Relaxed structures from a DFT study of an O vacancy in a stack of amorphous SiO2 between TiN(001) electrodes with 1.7 more O per nm²

They can include metastable forms and reference structures, such as a clean host or a free molecule. Learned potentials proposed many of the starting structures, and made any amorphous part.

A periodic cell (N65O91Si44Ti65, net moment 1 μB), relaxed in r2SCAN:
265
Lattice="10.79 0 0 0 10.79 0 -0.142 -1.2255 29.3194" pbc="T T T"
N 3.225 2.707 0.036
N 4.894 5.184 0.027
N 2.389 6.89 0.026
N 4.009 9.346 0.044
N 1.543 0.235 0.111
Ti 3.625 0.582 0.104
N 5.733 1.048 0.111
Ti 7.814 1.398 0.132
N 9.917 1.875 0.096
Ti 9.571 3.97 0.098
N 0.765 4.364 0.055
N 9.025 6.044 0.136
Ti 4.431 7.321 0.055
N 6.573 7.714 0.094
N 10.671 8.533 0.131
N 8.239 10.194 0.056
Ti 1.192 2.293 0.204
Ti 2.81 4.786 0.163
Ti 8.638 8.136 0.211
Ti 10.282 10.619 0.223
N 5.332 3.136 2.116
N 2.825 4.795 2.143
Ti 4.931 5.2 2.133
N 6.974 5.613 2.119
N 4.47 7.273 2.137
N 1.985 8.94 2.14
N 6.131 9.77 2.145
Ti 1.591 0.177 2.205
N 3.658 0.636 2.152
Ti 5.724 1.06 2.162
N 7.796 1.483 2.158
Ti 9.865 1.913 2.207
N 1.175 2.302 2.17
Ti 3.303 2.711 2.153
N 9.449 3.96 2.154
Ti 0.713 4.409 2.19
Ti 9.033 6.003 2.189
N 0.328 6.451 2.154
Ti 2.407 6.913 2.165
Ti 6.522 7.667 2.179
N 8.627 8.109 2.191
Ti 10.746 8.496 2.215
Ti 4.041 9.351 2.155
Ti 8.191 10.205 2.201
N 10.285 10.6 2.198
Ti 7.374 3.553 2.272
Ti 3.666 0.645 4.239
N 1.584 0.219 4.297
N 5.718 1.051 4.276
Ti 7.787 1.449 4.301
N 9.879 1.888 4.319
Ti 1.181 2.301 4.312
N 3.24 2.716 4.265
Ti 5.289 3.137 4.311
N 7.388 3.557 4.29
Ti 9.477 3.977 4.268
N 0.749 4.385 4.296
Ti 2.824 4.797 4.259
N 4.894 5.21 4.264
Ti 6.952 5.636 4.251
N 9.043 6.035 4.303
Ti 0.336 6.454 4.3
N 2.398 6.875 4.281
Ti 4.472 7.281 4.284
N 6.545 7.701 4.291
Ti 8.628 8.108 4.315
N 10.713 8.51 4.299
Ti 1.986 8.94 4.347
N 4.062 9.359 4.285
Ti 6.147 9.763 4.293
N 8.209 10.176 4.3
Ti 10.281 10.581 4.304
N 10.288 -0.197 6.42
Ti 1.612 0.223 6.407
N 3.66 0.656 6.441
Ti 5.717 1.052 6.391
N 7.801 1.48 6.433
Ti 9.873 1.901 6.352
N 1.154 2.301 6.381
Ti 3.208 2.706 6.362
N 5.316 3.146 6.403
Ti 7.426 3.587 6.402
Ti 0.692 4.38 6.414
N 2.818 4.797 6.403
Ti 4.93 5.235 6.394
N 6.968 5.622 6.447
Ti 9.019 5.987 6.419
Ti 2.415 6.873 6.395
N 4.473 7.291 6.42
Ti 6.537 7.672 6.397
N 8.628 8.095 6.412
Ti 10.712 8.504 6.401
N 1.999 8.941 6.436
Ti 4.08 9.387 6.408
N 6.142 9.769 6.421
Ti 8.193 10.184 6.395
N 9.457 3.945 6.476
N 0.325 6.443 6.455
Ti 10.266 -0.334 8.434
Ti 7.734 1.451 8.425
Ti 1.256 2.306 8.395
N 3.228 2.757 8.401
Ti 5.289 3.158 8.377
Ti 2.839 4.79 8.42
Ti 8.618 8.076 8.404
N 1.59 0.217 8.494
N 5.745 1.084 8.53
N 7.374 3.565 8.528
N 0.729 4.327 8.455
N 4.882 5.221 8.546
N 2.437 6.871 8.503
Ti 4.464 7.294 8.451
N 6.543 7.685 8.459
Ti 2.006 8.965 8.452
N 4.061 9.414 8.505
N 8.23 10.18 8.485
N 9.023 6.047 8.554
Ti 0.374 6.46 8.638
N 10.702 8.498 8.55
Ti 6.16 9.789 8.568
Ti 3.705 0.715 8.698
Ti 9.386 4.109 8.794
Ti 6.899 5.661 8.789
N 9.819 1.788 9.033
O 6.349 9.614 10.449
O 1.148 2.111 10.542
O 0.632 6.107 10.483
O 3.647 1.449 10.6
Si 10.421 1.481 10.599
O 10.489 -0.194 10.705
O 9.332 4.169 10.726
O 6.855 5.887 10.686
O 2.651 4.121 10.884
O 4.15 8.049 10.932
O 1.734 8.783 10.975
Si 2.612 2.475 11.239
Si 1.526 5.232 11.466
Si 5.433 8.949 11.525
Si 0.658 9.748 11.729
O 8.542 7.611 11.89
Si 2.821 7.874 11.86
O 9.86 2.038 12.013
Si 7.166 6.699 12.013
Si 9.886 3.687 12.144
O 2.447 6.356 12.211
O 0.576 4.33 12.421
O 6.085 7.809 12.461
O 4.895 10.12 12.515
O 1.429 0.068 12.56
O 10.677 8.821 12.768
O 2.509 2.325 12.883
Si 9.384 8.002 13.208
O 3.012 8.572 13.322
O 7.324 5.812 13.381
O 9.119 3.995 13.549
Si 2.034 1.013 13.703
Si 4.058 9.718 13.82
O 9.788 6.596 13.925
Si 8.671 5.409 14.165
O 8.614 8.928 14.313
O 3.275 0.223 14.398
O 0.901 1.223 14.856
O 5.053 9.112 14.932
O 8.498 5.408 15.79
Si 8.708 9.301 15.886
O 9.977 -0.463 16.148
Si 0.452 0.585 16.276
Si 5.671 9.235 16.397
O 7.21 9.822 16.36
O 8.988 7.944 16.742
Si 9.39 6.361 16.789
O 1.84 0.03 16.953
O 5.719 7.74 17.071
O 4.554 -0.675 17.226
O -0.063 1.785 17.244
Si 3.04 -0.599 17.832
O 2.46 8.662 18.029
O 9.074 5.849 18.315
O 1.709 6.003 18.48
Si 5.644 7.254 18.604
Si 10.659 2.081 18.818
O 6.339 5.786 18.799
Si 2.571 7.346 18.915
O 0.76 3.462 19.071
O 4.115 6.941 19.07
O 3.276 0.216 19.228
O 9.101 2.145 19.278
O 6.236 8.507 19.466
O 0.609 0.911 19.64
Si 1.093 4.941 19.557
O 6.918 0.427 19.709
O 6.731 3.075 19.772
Si 9.134 6.041 19.911
Si 6.572 4.682 19.989
Si 7.73 1.805 20.107
O 10.615 5.518 20.353
O 8.985 7.566 20.353
O 1.991 7.716 20.405
Si 6.376 9.827 20.425
O 7.984 5.147 20.637
Si 3.486 0.126 20.842
O 2.274 5.122 20.821
O 5.216 4.851 20.89
O 10.196 9.757 20.898
O 4.877 -0.725 21.056
Si 0.528 0.118 21.053
O 2.032 -0.435 21.384
Si 9.028 8.77 21.432
O 7.549 9.437 21.487
O 3.688 1.507 21.678
O 8.158 1.616 21.665
Si 3.858 5.013 21.676
Si 2.068 6.728 21.653
O -0.019 1.161 22.153
O 3.557 6.505 22.257
O 0.878 6.803 22.646
O 3.572 3.885 22.709
Si 9.332 1.549 22.808
O 9.467 8.253 22.893
Si 3.68 2.306 23.102
O 9.338 5.688 23.101
O 9.528 3.053 23.351
Si 10.256 6.966 23.478
O 7.144 4.067 23.632
O 5.151 2.199 23.792
O 2.31 2.089 23.929
Si 8.735 4.374 23.854
O 9.008 0.457 23.971
Si 6.153 3.184 24.623
O -0.05 7.182 24.983
O 1.775 9.18 25.039
O 3.843 0.144 25.09
Si 1.413 2.169 25.297
O 0.278 1.028 25.378
O 5.171 4.224 25.379
O 9.078 4.69 25.383
Si 9.679 0.187 25.466
O 0.665 3.575 25.502
O 4.16 8.257 25.483
O 7.153 2.427 25.629
O 6.314 6.633 25.57
Si 3.215 9.532 25.68
Si 0.574 8.413 25.881
O 10.108 9.475 25.889
Si 10.215 4.159 26.407
Si 5.814 5.296 26.412
Si 5.301 7.604 26.423
O 2.459 1.94 26.513
O 8.6 0.624 26.595
Si 3.733 0.924 26.576
Si 7.952 2.095 27.018
O 3.24 -0.566 27.223
O 4.983 1.611 27.223
O 9.396 2.947 27.188
O 4.644 6.218 27.196
O 1.25 7.979 27.248
O 6.877 4.611 27.348
O -0.019 5.241 27.398
O 5.978 8.643 27.381
N 7.367 2.129 28.637
Ti 5.102 1.866 29.188
Ti 1.735 7.729 29.153
Ti 6.826 4.507 29.289
Ti 0.181 5.257 29.291
Ti 6.046 8.546 29.309

A periodic cell (N65O91Si44Ti65), relaxed in r2SCAN:
265
Lattice="10.79 0 0 0 10.79 0 -0.142 -1.2255 29.3194" pbc="T T T"
N 3.231 2.69 0.049
N 4.899 5.164 0.038
N 2.391 6.885 0.027
N 4.001 9.329 0.042
N 1.549 0.205 0.111
Ti 3.628 0.562 0.093
N 5.742 1.028 0.114
Ti 7.827 1.384 0.123
N 9.925 1.858 0.097
Ti 9.575 3.955 0.085
N 0.773 4.345 0.055
N 9.031 6.03 0.147
Ti 4.426 7.315 0.052
N 6.582 7.701 0.108
N 10.687 8.515 0.134
N 8.248 10.175 0.054
Ti 1.195 2.279 0.197
Ti 2.818 4.758 0.159
Ti 8.644 8.116 0.212
Ti 10.287 10.601 0.221
N 3.667 0.615 2.148
N 5.341 3.115 2.119
N 9.459 3.94 2.149
N 2.834 4.776 2.14
Ti 4.939 5.179 2.132
N 6.982 5.593 2.12
N 4.478 7.253 2.138
N 6.14 9.749 2.145
Ti 1.601 0.148 2.205
Ti 5.735 1.036 2.159
N 7.807 1.463 2.154
Ti 9.876 1.894 2.205
N 1.184 2.279 2.165
Ti 3.31 2.689 2.156
Ti 0.722 4.39 2.19
Ti 9.044 5.983 2.192
N 0.338 6.43 2.156
Ti 2.415 6.898 2.168
Ti 6.529 7.65 2.183
N 8.639 8.089 2.191
Ti 10.765 8.477 2.219
N 1.996 8.919 2.161
Ti 4.044 9.33 2.153
Ti 8.202 10.184 2.201
N 10.294 10.58 2.197
Ti 7.385 3.532 2.273
Ti 3.68 0.62 4.234
N 1.597 0.194 4.296
N 5.731 1.027 4.276
Ti 7.8 1.423 4.3
N 9.891 1.863 4.318
Ti 1.193 2.276 4.311
N 3.253 2.691 4.265
Ti 5.301 3.113 4.317
N 7.402 3.532 4.289
Ti 9.491 3.952 4.266
N 0.761 4.361 4.296
Ti 2.836 4.772 4.255
N 4.907 5.186 4.266
Ti 6.963 5.612 4.252
N 9.055 6.01 4.305
Ti 0.349 6.431 4.301
N 2.41 6.852 4.285
Ti 4.483 7.258 4.282
N 6.558 7.677 4.296
Ti 8.639 8.085 4.318
N 10.726 8.486 4.302
N 4.074 9.336 4.288
Ti 6.16 9.737 4.296
N 8.221 10.152 4.302
Ti 10.293 10.556 4.301
Ti 1.999 8.916 4.365
N 10.303 -0.224 6.423
Ti 1.63 0.192 6.408
N 3.677 0.628 6.439
Ti 5.731 1.024 6.391
N 7.816 1.452 6.434
Ti 9.888 1.874 6.354
N 1.169 2.273 6.378
Ti 3.225 2.678 6.358
N 5.332 3.119 6.404
Ti 7.443 3.562 6.4
Ti 0.704 4.355 6.414
N 2.833 4.771 6.408
Ti 4.947 5.206 6.397
N 6.983 5.593 6.444
Ti 9.031 5.958 6.419
Ti 2.432 6.847 6.4
N 4.489 7.264 6.429
Ti 6.551 7.639 6.403
N 8.642 8.066 6.418
Ti 10.727 8.474 6.404
N 2.015 8.912 6.447
Ti 4.096 9.36 6.414
N 6.157 9.74 6.426
Ti 8.208 10.154 6.397
N 9.472 3.916 6.474
N 0.34 6.415 6.459
Ti 7.756 1.422 8.425
Ti 1.274 2.275 8.392
N 3.245 2.726 8.394
Ti 5.307 3.128 8.376
Ti 2.854 4.759 8.429
Ti 8.633 8.044 8.412
Ti 10.281 10.423 8.438
N 1.612 0.189 8.488
N 5.764 1.053 8.527
N 7.392 3.534 8.529
N 0.745 4.297 8.451
N 4.9 5.191 8.547
N 2.455 6.838 8.506
Ti 4.484 7.262 8.469
N 6.561 7.648 8.469
Ti 2.026 8.936 8.464
N 4.08 9.388 8.507
N 8.248 10.15 8.484
N 9.037 6.013 8.556
N 10.717 8.466 8.552
Ti 6.178 9.762 8.585
Ti 3.724 0.687 8.716
Ti 0.389 6.428 8.651
Ti 9.405 4.074 8.818
Ti 6.917 5.625 8.827
N 9.844 1.756 9.023
O 6.381 9.581 10.447
O 1.176 2.079 10.524
O 0.647 6.068 10.479
O 3.671 1.416 10.578
Si 10.454 1.439 10.592
O 10.527 -0.234 10.68
O 9.364 4.125 10.726
O 6.877 5.803 10.702
O 2.677 4.089 10.856
O 4.206 8.004 10.919
O 1.795 8.758 10.938
Si 2.637 2.444 11.233
Si 1.555 5.198 11.461
Si 5.488 8.897 11.54
Si 0.705 9.707 11.708
O 8.601 7.512 11.833
Si 2.87 7.846 11.847
O 9.886 1.992 11.998
Si 7.224 6.624 12.03
Si 9.919 3.638 12.154
O 2.483 6.325 12.179
O 0.616 4.277 12.402
O 6.145 7.743 12.447
O 1.47 0.036 12.524
O 4.958 10.061 12.533
O 10.726 8.746 12.708
O 2.551 2.287 12.862
Si 9.441 7.913 13.161
O 3.062 8.534 13.305
O 7.398 5.764 13.406
O 9.162 3.934 13.553
Si 2.065 0.974 13.691
Si 4.111 9.669 13.845
O 9.876 6.511 13.86
Si 8.756 5.358 14.195
O 8.617 8.825 14.222
O 3.309 0.182 14.371
O 0.91 1.211 14.794
O 5.094 9.061 14.955
O 8.632 5.328 15.81
Si 8.807 9.158 15.808
O 10.06 -0.586 15.974
Si 0.443 0.54 16.212
Si 5.702 9.167 16.445
O 7.305 9.611 16.361
O 9.351 7.804 16.518
O 1.875 0.138 16.896
Si 9.291 6.251 16.999
O 10.489 1.629 17.128
O 4.583 -0.673 17.21
O 5.674 7.704 17.158
Si 3.054 -0.51 17.816
O 2.384 8.817 18.067
O 1.638 6.192 18.182
Si 0.248 5.338 18.347
O 8.333 6.318 18.316
O 0.328 3.708 18.444
Si 10.428 2.238 18.616
Si 5.504 7.281 18.716
Si 2.415 7.439 18.895
O 6.002 5.748 18.96
O 8.879 2.236 19.138
O 3.962 7.12 19.137
O 3.296 0.394 19.155
O 6.157 8.549 19.545
O 0.476 1.266 19.614
O 6.806 0.505 19.732
O 10.366 5.719 19.805
Si 8.846 6.271 19.862
O 6.58 3.165 19.952
Si 7.608 1.895 20.11
Si 6.393 4.769 20.198
O 1.756 7.715 20.354
O 8.882 7.749 20.448
Si 6.273 9.907 20.465
O 7.843 5.312 20.7
Si 3.421 0.298 20.781
O 10.058 -0.77 20.856
O 2.385 5.176 20.88
Si 0.434 0.363 20.967
O 4.766 -0.607 21.061
O 1.931 -0.234 21.235
O 5.209 5 21.267
Si 1.929 6.637 21.541
Si 8.959 8.984 21.465
O 3.632 1.669 21.645
O 8.153 1.703 21.639
O 7.448 9.59 21.56
Si 3.73 5.176 21.857
O -0.028 1.326 22.18
O 3.345 6.685 22.412
O 0.638 6.692 22.459
Si 9.308 1.691 22.789
O 3.53 4.022 22.938
O 9.479 8.453 22.907
Si 3.634 2.425 23.091
O 9.085 5.877 23.173
O 9.453 3.202 23.339
Si 10.17 7.062 23.39
O 7.057 4.127 23.717
O 5.103 2.204 23.802
O 2.297 2.056 23.943
Si 8.638 4.493 23.875
O 9.002 0.603 23.983
Si 6.088 3.18 24.641
O -0.042 7.231 24.893
O 3.878 0.141 25.114
O 1.771 9.233 25.051
Si 1.416 2.179 25.295
Si 9.665 0.234 25.446
O 9.055 4.734 25.412
O 0.283 1.042 25.455
O 0.655 3.58 25.513
O 5.106 4.168 25.479
O 4.131 8.246 25.53
O 6.278 6.598 25.581
O 7.102 2.428 25.657
Si 3.215 9.544 25.68
Si 0.539 8.446 25.804
O 10.077 9.505 25.852
Si 10.198 4.165 26.387
Si 5.783 5.269 26.433
Si 5.284 7.583 26.429
O 2.474 1.966 26.523
O 8.588 0.63 26.611
Si 3.73 0.934 26.571
Si 7.936 2.099 27.01
O 3.231 -0.554 27.239
O 9.373 2.963 27.2
O 4.633 6.209 27.238
O 1.192 7.981 27.207
O 4.98 1.596 27.258
O 6.872 4.62 27.375
O -0.02 5.224 27.413
O 5.988 8.61 27.39
N 7.368 2.127 28.656
Ti 1.711 7.725 29.032
Ti 5.11 1.847 29.174
Ti 6.834 4.491 29.281
Ti 0.192 5.237 29.274
Ti 6.065 8.531 29.292

A periodic cell (N65O91Si44Ti65, net moment 0.3 μB), relaxed in HSE06:
265
Lattice="10.79 0 0 0 10.79 0 -0.142 -1.2255 29.3194" pbc="T T T"
Ti 6.996 5.774 0.016
Ti 0.335 6.465 0.021
Ti 6.248 9.738 0.034
N 1.54 0.194 0.148
N 3.228 2.68 0.07
Ti 9.605 3.914 0.124
N 0.774 4.328 0.097
N 4.892 5.155 0.084
N 2.388 6.902 0.059
Ti 4.362 7.325 0.089
N 3.97 9.316 0.076
N 8.258 10.179 0.072
Ti 3.633 0.548 0.151
N 5.751 1.026 0.154
Ti 7.795 1.364 0.167
N 9.932 1.859 0.154
Ti 1.221 2.286 0.24
Ti 2.811 4.733 0.213
N 9.02 6.032 0.184
N 6.597 7.705 0.154
N 10.694 8.518 0.172
Ti 8.658 8.147 0.257
Ti 10.271 10.606 0.288
N 6.984 5.593 2.125
N 4.482 7.243 2.148
Ti 1.627 0.125 2.232
N 3.673 0.616 2.164
Ti 5.713 1.032 2.181
N 7.804 1.463 2.18
N 1.185 2.276 2.184
Ti 3.315 2.689 2.175
N 5.338 3.113 2.15
N 9.452 3.939 2.153
Ti 0.697 4.394 2.227
N 2.832 4.773 2.163
Ti 4.961 5.178 2.158
Ti 9.028 5.965 2.226
N 0.333 6.424 2.168
Ti 2.42 6.909 2.21
Ti 6.515 7.629 2.223
N 8.644 8.089 2.214
N 1.992 8.915 2.198
Ti 4.027 9.327 2.185
N 6.137 9.747 2.164
Ti 8.198 10.193 2.224
N 10.296 10.582 2.228
Ti 9.876 1.912 2.259
Ti 7.389 3.531 2.303
Ti 0.004 8.474 2.259
Ti 3.696 0.63 4.2
Ti 2.835 4.742 4.234
Ti 6.962 5.625 4.238
N 1.593 0.194 4.304
N 5.73 1.021 4.279
Ti 7.787 1.391 4.326
N 9.894 1.861 4.327
N 3.254 2.679 4.276
Ti 5.266 3.125 4.341
N 7.403 3.532 4.298
Ti 9.512 3.938 4.251
N 0.763 4.358 4.313
N 4.904 5.186 4.263
N 9.063 6.011 4.31
Ti 0.356 6.445 4.283
N 2.403 6.86 4.298
Ti 4.461 7.244 4.288
N 6.553 7.678 4.3
N 10.728 8.485 4.306
N 4.074 9.335 4.299
Ti 6.195 9.718 4.279
N 8.222 10.154 4.319
Ti 10.261 10.538 4.284
Ti 1.233 2.274 4.353
Ti 8.641 8.12 4.355
Ti 1.987 8.941 4.414
Ti 9.865 1.878 6.335
N 10.295 -0.226 6.433
Ti 1.653 0.176 6.396
N 3.684 0.637 6.433
Ti 5.752 1.037 6.394
N 7.81 1.449 6.415
N 1.161 2.271 6.378
Ti 3.22 2.654 6.353
N 5.337 3.114 6.387
Ti 7.464 3.567 6.378
Ti 0.677 4.366 6.401
N 2.835 4.764 6.411
Ti 4.973 5.19 6.374
N 6.982 5.596 6.444
Ti 9.011 5.944 6.385
Ti 2.454 6.87 6.371
N 4.492 7.256 6.415
Ti 6.535 7.63 6.383
N 8.644 8.06 6.401
Ti 10.745 8.47 6.392
N 2.017 8.908 6.446
Ti 4.082 9.371 6.395
N 6.164 9.738 6.418
Ti 8.194 10.146 6.39
N 9.479 3.915 6.468
N 0.343 6.414 6.455
Ti 5.29 3.145 8.342
Ti 7.759 1.406 8.391
Ti 1.31 2.257 8.358
N 3.262 2.729 8.39
N 0.749 4.293 8.411
Ti 2.855 4.75 8.393
Ti 4.495 7.219 8.42
N 6.553 7.651 8.443
Ti 8.635 8.053 8.371
Ti 2.029 8.964 8.419
Ti 10.253 10.404 8.43
N 1.615 0.187 8.47
N 5.762 1.047 8.509
N 7.408 3.538 8.493
N 4.902 5.201 8.523
N 9.044 6.006 8.526
N 2.463 6.834 8.461
N 10.718 8.467 8.54
N 4.085 9.392 8.473
N 8.244 10.149 8.472
Ti 0.395 6.442 8.621
Ti 6.166 9.742 8.57
Ti 3.756 0.715 8.718
Ti 9.403 4.102 8.793
Ti 6.928 5.637 8.795
N 9.841 1.748 8.994
O 0.678 6.061 10.43
O 6.35 9.571 10.42
O 1.176 2.092 10.493
O 3.662 1.417 10.563
Si 10.456 1.451 10.559
O 10.531 -0.222 10.656
O 9.377 4.125 10.682
O 6.896 5.815 10.661
O 2.685 4.09 10.848
O 4.176 8.019 10.914
O 1.771 8.755 10.953
Si 2.63 2.446 11.216
Si 1.564 5.201 11.438
Si 5.467 8.892 11.523
Si 0.689 9.719 11.702
O 8.58 7.533 11.825
Si 2.854 7.853 11.851
O 9.884 2.003 11.961
Si 7.217 6.626 12
Si 9.921 3.645 12.116
O 2.472 6.33 12.174
O 0.611 4.289 12.368
O 6.122 7.726 12.412
O 1.458 0.045 12.514
O 4.963 10.055 12.526
O 10.687 8.783 12.701
O 2.542 2.288 12.842
Si 9.413 7.937 13.153
O 3.06 8.538 13.307
O 7.389 5.761 13.371
O 9.16 3.951 13.508
Si 2.062 0.978 13.678
O 9.854 6.532 13.837
Si 4.112 9.675 13.836
Si 8.748 5.367 14.161
O 8.598 8.845 14.219
O 3.311 0.191 14.347
O 0.915 1.206 14.79
O 5.093 9.079 14.952
O 8.634 5.331 15.775
Si 8.799 9.172 15.803
O 10.058 -0.581 15.972
Si 0.446 0.539 16.207
Si 5.7 9.184 16.44
O 7.301 9.631 16.356
O 9.338 7.811 16.498
O 1.875 0.137 16.894
Si 9.289 6.255 16.965
O 10.496 1.629 17.119
O 5.68 7.722 17.149
O 4.576 -0.666 17.206
Si 3.054 -0.498 17.821
O 2.379 8.836 18.088
O 1.631 6.207 18.159
Si 0.246 5.347 18.314
O 8.334 6.306 18.281
O 0.319 3.719 18.411
Si 10.429 2.248 18.601
Si 5.502 7.296 18.703
Si 2.413 7.441 18.886
O 6.007 5.77 18.955
O 8.881 2.241 19.118
O 3.959 7.115 19.099
O 3.306 0.409 19.156
O 6.141 8.566 19.535
O 0.475 1.289 19.609
O 6.813 0.522 19.735
O 10.365 5.727 19.768
Si 8.851 6.287 19.822
O 6.602 3.188 19.942
Si 7.619 1.911 20.1
Si 6.408 4.79 20.187
O 1.77 7.695 20.353
O 8.9 7.775 20.382
Si 6.28 9.919 20.457
O 7.853 5.348 20.682
Si 3.434 0.314 20.783
O 10.075 -0.759 20.851
O 2.413 5.161 20.882
Si 0.442 0.381 20.957
O 4.778 -0.591 21.057
O 1.939 -0.21 21.224
O 5.231 5.011 21.262
Si 8.976 8.981 21.432
Si 1.943 6.616 21.536
O 7.465 9.586 21.534
O 8.173 1.728 21.625
O 3.654 1.666 21.674
Si 3.755 5.173 21.856
O -0.019 1.34 22.17
O 0.648 6.654 22.448
O 3.354 6.676 22.409
Si 9.319 1.702 22.78
O 3.57 4.024 22.94
O 9.494 8.422 22.86
Si 3.666 2.431 23.113
O 9.1 5.865 23.213
O 9.464 3.199 23.356
Si 10.189 7.049 23.379
O 5.128 2.212 23.835
O 7.082 4.123 23.777
Si 8.662 4.484 23.92
O 9.011 0.605 23.963
O 2.334 2.079 23.976
Si 6.106 3.18 24.69
O -0.009 7.245 24.871
O 1.812 9.225 25.083
O 3.906 0.139 25.165
Si 1.436 2.178 25.315
Si 9.683 0.24 25.419
O 0.297 1.046 25.418
O 5.12 4.166 25.522
O 9.091 4.716 25.453
O 0.68 3.573 25.566
O 4.162 8.242 25.576
O 7.106 2.425 25.714
O 6.29 6.588 25.651
Si 3.249 9.54 25.72
Si 0.553 8.453 25.795
O 10.098 9.511 25.812
Si 10.223 4.151 26.442
Si 5.783 5.261 26.489
Si 5.299 7.577 26.49
O 8.627 0.631 26.595
Si 3.731 0.922 26.622
O 2.465 1.934 26.556
Si 7.962 2.075 27.045
O 9.391 2.95 27.249
O 1.162 7.985 27.219
O 3.242 -0.568 27.277
O 4.966 1.599 27.315
O 4.634 6.204 27.29
O 6.859 4.612 27.44
O -0.005 5.197 27.479
O 5.995 8.596 27.457
N 7.4 2.069 28.685
Ti 1.677 7.736 29.015
Ti 5.08 1.856 29.217
